Relaxed surfaces of Pd6B (Pmn21)

Miller indices refer to the conventional cell with roughly a = 7.5 Å, b = 5.4 Å, c = 4.8 Å. A slab's termination, or an adsorbate's site, needn't be the most stable one. Unless it was free, the lattice is the bulk crystal's, which may come from another functional.

A (001) slab (4 B and 24 Pd atoms), relaxed in RPBE with the first 15 atoms held:
28
Lattice="5.4437 0 0 0 7.8153 0 0 0 22.7428" pbc="T T F"
Pd 0.393 1.447 6.335
Pd 0.393 6.369 6.335
Pd 4.366 3.908 6.395
B 1.762 0 6.661
Pd 3.148 1.433 6.997
Pd 3.148 6.383 6.997
Pd 1.664 3.908 7.093
B 3.459 3.908 8.308
Pd 1.093 0 8.771
Pd 5.062 2.524 8.756
Pd 5.062 5.292 8.756
Pd 3.797 0 9.516
Pd 2.351 2.518 9.484
Pd 2.351 5.297 9.484
B 1.985 0 10.726
Pd 0.392 1.387 11.172
Pd 4.37 3.908 11.225
Pd 0.392 6.428 11.172
Pd 3.115 1.4 11.862
Pd 3.115 6.415 11.862
Pd 1.674 3.908 11.954
B 3.513 3.908 13.196
Pd 1.177 0 13.551
Pd 5.145 2.51 13.628
Pd 5.145 5.305 13.628
Pd 3.931 0 14.104
Pd 2.45 2.478 14.3
Pd 2.45 5.337 14.3

A (001) slab with O added as an adsorbate (4 B, 1 O and 24 Pd atoms), relaxed in RPBE with the first 17 atoms held:
29
Lattice="5.4437 0 0 0 7.8153 0 0 0 22.7428" pbc="T T F"
Pd 2.416 2.49 5.935
Pd 2.416 5.325 5.935
Pd 3.896 0 6.092
Pd 5.113 2.515 6.621
Pd 5.113 5.3 6.621
Pd 1.137 0 6.671
B 3.479 3.908 7.07
Pd 3.092 1.39 8.34
Pd 1.646 3.908 8.308
Pd 3.092 6.426 8.34
Pd 0.382 1.384 9.069
Pd 4.351 3.908 9.054
Pd 0.382 6.431 9.069
B 1.985 0 9.516
Pd 3.797 0 10.726
Pd 2.351 2.518 10.759
Pd 2.351 5.297 10.759
Pd 1.11 0 11.465
Pd 5.057 2.514 11.452
Pd 5.057 5.301 11.452
B 3.458 3.908 11.908
Pd 1.644 3.908 13.116
Pd 3.11 1.384 13.246
Pd 3.11 6.431 13.246
Pd 0.365 1.444 13.814
Pd 4.346 3.908 13.789
Pd 0.365 6.372 13.814
B 2.092 0 14.447
O 1.389 0 15.531

A (001) slab (4 B and 24 Pd atoms), relaxed in RPBE with the first 17 atoms held:
28
Lattice="5.4437 0 0 0 7.8153 0 0 0 22.7428" pbc="T T F"
Pd 2.416 2.49 5.935
Pd 2.416 5.325 5.935
Pd 3.896 0 6.092
Pd 5.113 2.515 6.621
Pd 5.113 5.3 6.621
Pd 1.137 0 6.671
B 3.479 3.908 7.07
Pd 3.092 1.39 8.34
Pd 1.646 3.908 8.308
Pd 3.092 6.426 8.34
Pd 0.382 1.384 9.069
Pd 4.351 3.908 9.054
Pd 0.382 6.431 9.069
B 1.985 0 9.516
Pd 3.797 0 10.726
Pd 2.351 2.518 10.759
Pd 2.351 5.297 10.759
Pd 1.063 0 11.494
Pd 5.064 2.525 11.458
Pd 5.064 5.29 11.458
B 3.469 3.908 11.923
Pd 1.674 3.908 13.149
Pd 3.158 1.43 13.243
Pd 3.158 6.385 13.243
B 1.763 0 13.573
Pd 4.376 3.908 13.832
Pd 0.4 1.455 13.907
Pd 0.4 6.361 13.907

A (001) slab with CO added as an adsorbate (4 B, 1 C, 1 O and 24 Pd atoms), relaxed in RPBE with the first 15 atoms held:
30
Lattice="5.4437 0 0 0 7.8153 0 0 0 22.7428" pbc="T T F"
Pd 0.393 1.447 6.335
Pd 0.393 6.369 6.335
Pd 4.366 3.908 6.395
B 1.762 0 6.661
Pd 3.148 1.433 6.997
Pd 3.148 6.383 6.997
Pd 1.664 3.908 7.093
B 3.459 3.908 8.308
Pd 1.093 0 8.771
Pd 5.062 2.524 8.756
Pd 5.062 5.292 8.756
Pd 3.797 0 9.516
Pd 2.351 2.518 9.484
Pd 2.351 5.297 9.484
B 1.985 0 10.726
Pd 0.391 1.39 11.178
Pd 4.384 3.927 11.246
Pd 0.392 6.432 11.158
Pd 3.105 1.398 11.884
Pd 1.685 3.904 11.949
Pd 3.107 6.422 11.884
B 3.491 3.871 13.196
Pd 5.121 2.545 13.606
Pd 1.174 7.807 13.614
Pd 5.211 5.343 13.678
Pd 3.904 0.026 14.211
Pd 2.412 2.462 14.32
Pd 2.499 5.282 14.324
C 0.039 6.934 15.106
O 0.258 6.802 16.272

A (001) slab with CO added as an adsorbate (4 B, 1 C, 1 O and 24 Pd atoms), relaxed in RPBE with the first 15 atoms held:
30
Lattice="5.4437 0 0 0 7.8153 0 0 0 22.7428" pbc="T T F"
Pd 0.393 1.447 6.335
Pd 0.393 6.369 6.335
Pd 4.366 3.908 6.395
B 1.762 0 6.661
Pd 3.148 1.433 6.997
Pd 3.148 6.383 6.997
Pd 1.664 3.908 7.093
B 3.459 3.908 8.308
Pd 1.093 0 8.771
Pd 5.062 2.524 8.756
Pd 5.062 5.292 8.756
Pd 3.797 0 9.516
Pd 2.351 2.518 9.484
Pd 2.351 5.297 9.484
B 1.985 0 10.726
Pd 0.394 1.385 11.171
Pd 4.378 3.908 11.221
Pd 0.394 6.431 11.171
Pd 3.102 1.391 11.888
Pd 3.102 6.424 11.888
Pd 1.688 3.908 11.95
B 3.511 3.908 13.206
Pd 5.146 2.526 13.605
Pd 5.146 5.289 13.605
Pd 1.205 0 13.666
Pd 3.954 0 14.227
Pd 2.44 2.501 14.318
Pd 2.44 5.315 14.318
C 0.144 0 15.363
O 0.355 0 16.522

A (001) slab with CO added as an adsorbate (4 B, 1 C, 1 O and 24 Pd atoms), relaxed in RPBE with the first 15 atoms held:
30
Lattice="5.4437 0 0 0 7.8153 0 0 0 22.7428" pbc="T T F"
Pd 0.393 1.447 6.335
Pd 0.393 6.369 6.335
Pd 4.366 3.908 6.395
B 1.762 0 6.661
Pd 3.148 1.433 6.997
Pd 3.148 6.383 6.997
Pd 1.664 3.908 7.093
B 3.459 3.908 8.308
Pd 1.093 0 8.771
Pd 5.062 2.524 8.756
Pd 5.062 5.292 8.756
Pd 3.797 0 9.516
Pd 2.351 2.518 9.484
Pd 2.351 5.297 9.484
B 1.985 0 10.726
Pd 0.394 1.373 11.192
Pd 4.38 3.897 11.19
Pd 0.387 6.425 11.189
Pd 3.11 1.407 11.877
Pd 3.102 6.423 11.873
Pd 1.677 3.916 11.955
B 3.525 3.86 13.153
Pd 5.15 2.485 13.62
Pd 5.03 5.267 13.605
Pd 1.141 0.009 13.66
Pd 3.867 0.003 14.22
Pd 2.446 2.536 14.317
Pd 2.281 5.34 14.324
C 2.237 7.216 15.318
O 2.048 7.334 16.488

A (001) slab with CO added as an adsorbate (4 B, 1 C, 1 O and 24 Pd atoms), relaxed in RPBE with the first 15 atoms held:
30
Lattice="5.4437 0 0 0 7.8153 0 0 0 22.7428" pbc="T T F"
Pd 0.393 1.447 6.335
Pd 0.393 6.369 6.335
Pd 4.366 3.908 6.395
B 1.762 0 6.661
Pd 3.148 1.433 6.997
Pd 3.148 6.383 6.997
Pd 1.664 3.908 7.093
B 3.459 3.908 8.308
Pd 1.093 0 8.771
Pd 5.062 2.524 8.756
Pd 5.062 5.292 8.756
Pd 3.797 0 9.516
Pd 2.351 2.518 9.484
Pd 2.351 5.297 9.484
B 1.985 0 10.726
Pd 0.394 1.392 11.161
Pd 4.354 3.908 11.223
Pd 0.394 6.424 11.161
Pd 3.117 1.379 11.899
Pd 1.657 3.908 11.945
Pd 3.117 6.436 11.899
B 3.485 3.908 13.2
Pd 1.138 0 13.513
Pd 5.114 2.519 13.614
Pd 5.114 5.296 13.614
Pd 3.859 0 14.274
Pd 2.391 2.498 14.299
Pd 2.391 5.318 14.299
C 4.564 0 16.006
O 4.939 0 17.1

A (301) slab (8 B and 48 Pd atoms), relaxed in RPBE with the first 28 atoms held:
56
Lattice="5.4437 0 0 0 16.4802 0 0 0 22.1669" pbc="T T F"
Pd 5.062 4.727 9.434
Pd 0.382 12.967 9.434
Pd 4.351 7.499 9.512
Pd 1.093 15.74 9.512
Pd 0.382 2.058 9.577
Pd 5.062 10.298 9.577
Pd 2.351 4.083 9.774
Pd 3.092 12.323 9.774
Pd 3.092 1.419 9.927
Pd 1.646 6.843 9.866
Pd 2.351 9.659 9.927
Pd 3.797 15.083 9.866
B 3.459 5.778 10.44
B 1.985 14.018 10.44
Pd 5.062 0.469 11.727
Pd 0.382 8.709 11.727
Pd 4.351 3.241 11.806
Pd 1.093 11.482 11.806
Pd 5.062 6.04 11.871
Pd 0.382 14.28 11.871
Pd 3.092 8.065 12.068
Pd 2.351 16.306 12.068
Pd 1.646 2.585 12.16
Pd 2.351 5.401 12.221
Pd 3.797 10.825 12.16
Pd 3.092 13.641 12.221
B 3.459 1.52 12.733
B 1.985 9.76 12.733
Pd 0.412 0.772 7.142
Pd 5.032 9.012 7.142
Pd 1.117 3.543 7.279
Pd 4.327 11.783 7.279
Pd 0.405 6.337 7.364
Pd 5.039 14.577 7.364
Pd 3.108 0.092 7.477
Pd 2.335 8.332 7.477
Pd 3.808 2.832 7.601
Pd 3.093 5.662 7.6
Pd 1.636 11.072 7.601
Pd 2.351 13.903 7.6
B 1.985 1.802 8.131
B 3.459 10.042 8.131
Pd 0.363 4.512 14.091
Pd 1.08 7.291 14.105
Pd 5.08 12.752 14.091
Pd 4.364 15.531 14.105
Pd 5.1 1.81 14.161
Pd 0.344 10.05 14.161
Pd 3.111 3.788 14.401
B 2.1 5.549 14.402
Pd 3.828 6.62 14.435
Pd 2.332 12.028 14.401
B 3.344 13.789 14.402
Pd 1.616 14.86 14.435
Pd 2.4 1.12 14.507
Pd 3.044 9.36 14.507

A (301) slab (8 B and 48 Pd atoms), relaxed in RPBE with the first 28 atoms held:
56
Lattice="5.4437 0 0 0 16.4802 0 0 0 22.1669" pbc="T T F"
Pd 2.4 1.12 6.41
Pd 3.044 9.36 6.41
Pd 3.111 3.788 6.516
B 2.1 5.549 6.515
Pd 3.828 6.62 6.482
Pd 2.332 12.028 6.516
B 3.344 13.789 6.515
Pd 1.616 14.86 6.482
Pd 5.1 1.81 6.756
Pd 0.363 4.512 6.826
Pd 1.08 7.291 6.811
Pd 0.344 10.05 6.756
Pd 5.08 12.752 6.826
Pd 4.364 15.531 6.811
B 3.459 1.52 8.184
B 1.985 9.76 8.184
Pd 2.351 5.401 8.696
Pd 3.092 13.641 8.696
Pd 1.646 2.585 8.757
Pd 3.092 8.065 8.849
Pd 3.797 10.825 8.757
Pd 2.351 16.306 8.849
Pd 5.062 6.04 9.046
Pd 0.382 14.28 9.046
Pd 4.351 3.241 9.111
Pd 1.093 11.482 9.111
Pd 5.062 0.469 9.19
Pd 0.382 8.709 9.19
B 3.511 5.8 10.521
B 1.933 14.04 10.521
Pd 3.075 1.406 10.994
Pd 1.689 6.843 11.046
Pd 2.369 9.646 10.994
Pd 3.754 15.083 11.046
Pd 2.387 4.094 11.12
Pd 3.057 12.334 11.12
Pd 0.382 2.06 11.312
Pd 5.062 10.3 11.312
Pd 4.386 7.505 11.432
Pd 1.057 15.745 11.432
Pd 5.089 4.725 11.493
Pd 0.355 12.965 11.493
B 1.972 1.8 12.779
B 3.472 10.041 12.779
Pd 3.809 2.824 13.302
Pd 3.113 5.656 13.315
Pd 1.635 11.064 13.302
Pd 2.331 13.896 13.315
Pd 3.081 0.088 13.45
Pd 2.363 8.329 13.45
Pd 1.127 3.547 13.622
Pd 0.432 6.346 13.557
Pd 4.317 11.787 13.622
Pd 5.011 14.586 13.557
Pd 0.386 0.791 13.768
Pd 5.057 9.031 13.768

A (301) slab with O added as an adsorbate (8 B, 1 O and 48 Pd atoms), relaxed in RPBE with the first 28 atoms held:
57
Lattice="5.4437 0 0 0 16.4802 0 0 0 22.1669" pbc="T T F"
Pd 0.412 0.772 5.892
Pd 5.032 9.012 5.892
Pd 1.117 3.543 6.029
Pd 4.327 11.783 6.029
Pd 0.405 6.337 6.114
Pd 5.039 14.577 6.114
Pd 3.108 0.092 6.227
Pd 2.335 8.332 6.227
Pd 3.808 2.832 6.351
Pd 3.093 5.662 6.35
Pd 1.636 11.072 6.351
Pd 2.351 13.903 6.35
B 1.985 1.802 6.881
B 3.459 10.042 6.881
Pd 5.062 4.727 8.184
Pd 0.382 12.967 8.184
Pd 0.382 2.058 8.327
Pd 4.351 7.499 8.262
Pd 5.062 10.298 8.327
Pd 1.093 15.74 8.262
Pd 2.351 4.083 8.524
Pd 3.092 12.323 8.524
Pd 1.646 6.843 8.616
Pd 3.797 15.083 8.616
Pd 3.092 1.419 8.677
Pd 2.351 9.659 8.677
B 3.459 5.778 9.19
B 1.985 14.018 9.19
Pd 5.105 0.498 10.508
Pd 0.375 8.719 10.484
Pd 4.367 3.252 10.553
Pd 5.073 6.048 10.606
Pd 1.094 11.479 10.58
Pd 0.445 14.303 10.625
Pd 3.074 8.057 10.785
Pd 2.414 16.313 10.803
Pd 1.664 2.598 10.936
Pd 3.798 10.793 10.942
Pd 3.208 13.592 10.948
Pd 2.342 5.387 10.951
B 3.487 1.551 11.543
B 1.973 9.749 11.537
Pd 0.385 4.527 12.82
Pd 1.104 7.208 12.828
Pd 5.155 12.732 12.849
Pd 0.36 10.008 12.943
Pd 4.423 15.525 12.856
Pd 5.085 1.847 12.95
Pd 3.099 3.814 13.091
Pd 3.82 6.544 13.086
B 3.408 13.761 13.099
Pd 2.397 11.987 13.156
Pd 1.685 14.828 13.159
Pd 2.386 1.099 13.263
Pd 3.058 9.271 13.265
B 1.921 5.58 14.018
O 2.116 5.447 15.261

A (301) slab (8 B and 48 Pd atoms), relaxed in RPBE with the first 28 atoms held:
56
Lattice="5.4437 0 0 0 16.4802 0 0 0 22.1669" pbc="T T F"
Pd 0.412 0.772 5.892
Pd 5.032 9.012 5.892
Pd 1.117 3.543 6.029
Pd 4.327 11.783 6.029
Pd 0.405 6.337 6.114
Pd 5.039 14.577 6.114
Pd 3.108 0.092 6.227
Pd 2.335 8.332 6.227
Pd 3.808 2.832 6.351
Pd 3.093 5.662 6.35
Pd 1.636 11.072 6.351
Pd 2.351 13.903 6.35
B 1.985 1.802 6.881
B 3.459 10.042 6.881
Pd 5.062 4.727 8.184
Pd 0.382 12.967 8.184
Pd 0.382 2.058 8.327
Pd 4.351 7.499 8.262
Pd 5.062 10.298 8.327
Pd 1.093 15.74 8.262
Pd 2.351 4.083 8.524
Pd 3.092 12.323 8.524
Pd 1.646 6.843 8.616
Pd 3.797 15.083 8.616
Pd 3.092 1.419 8.677
Pd 2.351 9.659 8.677
B 3.459 5.778 9.19
B 1.985 14.018 9.19
Pd 5.087 0.491 10.501
Pd 0.337 8.728 10.492
Pd 4.338 3.245 10.578
Pd 4.996 6.059 10.624
Pd 1.07 11.484 10.575
Pd 0.422 14.299 10.618
Pd 3.027 8.058 10.801
Pd 2.395 16.297 10.79
Pd 1.635 2.565 10.939
Pd 3.772 10.803 10.944
Pd 2.23 5.35 10.951
Pd 3.182 13.59 10.951
B 3.466 1.517 11.533
B 1.94 9.758 11.536
Pd 1.004 7.291 12.849
Pd 0.269 4.516 12.852
Pd 0.327 10.059 12.946
Pd 5.12 12.756 12.853
Pd 4.388 15.53 12.85
Pd 5.057 1.822 12.955
B 2.021 5.535 13.099
B 3.372 13.776 13.112
Pd 3.023 3.764 13.166
Pd 3.748 6.59 13.164
Pd 2.361 12.008 13.158
Pd 1.644 14.831 13.157
Pd 2.352 1.076 13.259
Pd 3.027 9.319 13.273

A (301) slab with CO added as an adsorbate (8 B, 1 C, 1 O and 48 Pd atoms), relaxed in RPBE with the first 28 atoms held:
58
Lattice="5.4437 0 0 0 16.4802 0 0 0 22.1669" pbc="T T F"
Pd 2.4 1.12 6.41
Pd 3.044 9.36 6.41
Pd 3.111 3.788 6.516
B 2.1 5.549 6.515
Pd 3.828 6.62 6.482
Pd 2.332 12.028 6.516
B 3.344 13.789 6.515
Pd 1.616 14.86 6.482
Pd 5.1 1.81 6.756
Pd 0.363 4.512 6.826
Pd 1.08 7.291 6.811
Pd 0.344 10.05 6.756
Pd 5.08 12.752 6.826
Pd 4.364 15.531 6.811
B 3.459 1.52 8.184
B 1.985 9.76 8.184
Pd 2.351 5.401 8.696
Pd 3.092 13.641 8.696
Pd 1.646 2.585 8.757
Pd 3.092 8.065 8.849
Pd 3.797 10.825 8.757
Pd 2.351 16.306 8.849
Pd 5.062 6.04 9.046
Pd 0.382 14.28 9.046
Pd 4.351 3.241 9.111
Pd 1.093 11.482 9.111
Pd 5.062 0.469 9.19
Pd 0.382 8.709 9.19
B 3.513 5.797 10.511
B 1.939 14.045 10.516
Pd 3.068 1.406 10.986
Pd 1.686 6.825 11.042
Pd 2.374 9.646 11.01
Pd 3.756 15.081 11.044
Pd 2.376 4.095 11.132
Pd 3.07 12.334 11.122
Pd 0.371 2.063 11.318
Pd 5.075 10.303 11.313
Pd 4.384 7.508 11.435
Pd 1.058 15.749 11.428
Pd 5.072 4.731 11.516
Pd 0.368 12.967 11.49
B 1.969 1.78 12.774
B 3.479 10.099 12.779
Pd 3.808 2.819 13.291
Pd 1.641 11.084 13.304
Pd 2.336 13.907 13.311
Pd 3.091 0.092 13.447
Pd 3.116 5.659 13.376
Pd 2.3 8.338 13.45
Pd 1.121 3.507 13.626
Pd 0.413 6.334 13.631
Pd 4.33 11.827 13.632
Pd 5.019 14.59 13.554
Pd 0.389 0.77 13.774
Pd 5.001 9.074 13.779
C 2.051 6.693 14.814
O 2.165 6.697 15.997

A (301) slab with CO added as an adsorbate (8 B, 1 C, 1 O and 48 Pd atoms), relaxed in RPBE with the first 28 atoms held:
58
Lattice="5.4437 0 0 0 16.4802 0 0 0 22.1669" pbc="T T F"
Pd 2.4 1.12 6.41
Pd 3.044 9.36 6.41
Pd 3.111 3.788 6.516
B 2.1 5.549 6.515
Pd 3.828 6.62 6.482
Pd 2.332 12.028 6.516
B 3.344 13.789 6.515
Pd 1.616 14.86 6.482
Pd 5.1 1.81 6.756
Pd 0.363 4.512 6.826
Pd 1.08 7.291 6.811
Pd 0.344 10.05 6.756
Pd 5.08 12.752 6.826
Pd 4.364 15.531 6.811
B 3.459 1.52 8.184
B 1.985 9.76 8.184
Pd 2.351 5.401 8.696
Pd 3.092 13.641 8.696
Pd 1.646 2.585 8.757
Pd 3.092 8.065 8.849
Pd 3.797 10.825 8.757
Pd 2.351 16.306 8.849
Pd 5.062 6.04 9.046
Pd 0.382 14.28 9.046
Pd 4.351 3.241 9.111
Pd 1.093 11.482 9.111
Pd 5.062 0.469 9.19
Pd 0.382 8.709 9.19
B 3.505 5.806 10.497
B 1.938 14.043 10.517
Pd 3.067 1.398 10.978
Pd 2.364 9.658 10.988
Pd 3.756 15.078 11.044
Pd 2.37 4.095 11.124
Pd 1.689 6.84 11.057
Pd 3.074 12.334 11.117
Pd 0.377 2.077 11.341
Pd 5.062 10.29 11.314
Pd 1.056 15.748 11.432
Pd 5.061 4.743 11.501
Pd 4.387 7.496 11.466
Pd 0.369 12.961 11.489
B 1.976 1.748 12.773
B 3.477 10.044 12.786
Pd 3.779 2.786 13.276
Pd 1.641 11.091 13.299
Pd 2.345 13.886 13.311
Pd 3.095 0.064 13.443
Pd 3.105 5.64 13.381
Pd 2.37 8.365 13.432
Pd 4.327 11.79 13.621
Pd 5.03 14.575 13.558
Pd 1.082 3.564 13.663
Pd 0.413 6.336 13.654
Pd 0.395 0.784 13.777
Pd 5.076 9.044 13.777
C 1.723 5.287 14.838
O 1.807 5.252 16.024

A (301) slab with CO added as an adsorbate (8 B, 1 C, 1 O and 48 Pd atoms), relaxed in RPBE with the first 28 atoms held:
58
Lattice="5.4437 0 0 0 16.4802 0 0 0 22.1669" pbc="T T F"
Pd 2.4 1.12 6.41
Pd 3.044 9.36 6.41
Pd 3.111 3.788 6.516
B 2.1 5.549 6.515
Pd 3.828 6.62 6.482
Pd 2.332 12.028 6.516
B 3.344 13.789 6.515
Pd 1.616 14.86 6.482
Pd 5.1 1.81 6.756
Pd 0.363 4.512 6.826
Pd 1.08 7.291 6.811
Pd 0.344 10.05 6.756
Pd 5.08 12.752 6.826
Pd 4.364 15.531 6.811
B 3.459 1.52 8.184
B 1.985 9.76 8.184
Pd 2.351 5.401 8.696
Pd 3.092 13.641 8.696
Pd 1.646 2.585 8.757
Pd 3.092 8.065 8.849
Pd 3.797 10.825 8.757
Pd 2.351 16.306 8.849
Pd 5.062 6.04 9.046
Pd 0.382 14.28 9.046
Pd 4.351 3.241 9.111
Pd 1.093 11.482 9.111
Pd 5.062 0.469 9.19
Pd 0.382 8.709 9.19
B 3.513 5.802 10.503
B 1.935 14.041 10.519
Pd 3.077 1.409 10.984
Pd 2.358 9.649 10.985
Pd 3.752 15.082 11.041
Pd 2.379 4.106 11.14
Pd 1.691 6.827 11.087
Pd 3.06 12.333 11.119
Pd 0.383 2.058 11.31
Pd 5.055 10.302 11.307
Pd 4.386 7.508 11.43
Pd 1.051 15.742 11.427
Pd 5.083 4.725 11.486
Pd 0.355 12.961 11.484
B 1.967 1.777 12.776
B 3.463 10.056 12.767
Pd 3.801 2.805 13.286
Pd 1.625 11.079 13.295
Pd 2.324 13.899 13.305
Pd 3.091 0.08 13.437
Pd 3.13 5.652 13.408
Pd 2.329 8.36 13.428
Pd 1.111 3.516 13.615
Pd 4.313 11.794 13.62
Pd 5.006 14.566 13.551
Pd 0.39 6.322 13.656
Pd 0.389 0.757 13.76
Pd 5.042 9.054 13.77
C 4.346 5.96 14.957
O 4.278 5.939 16.131
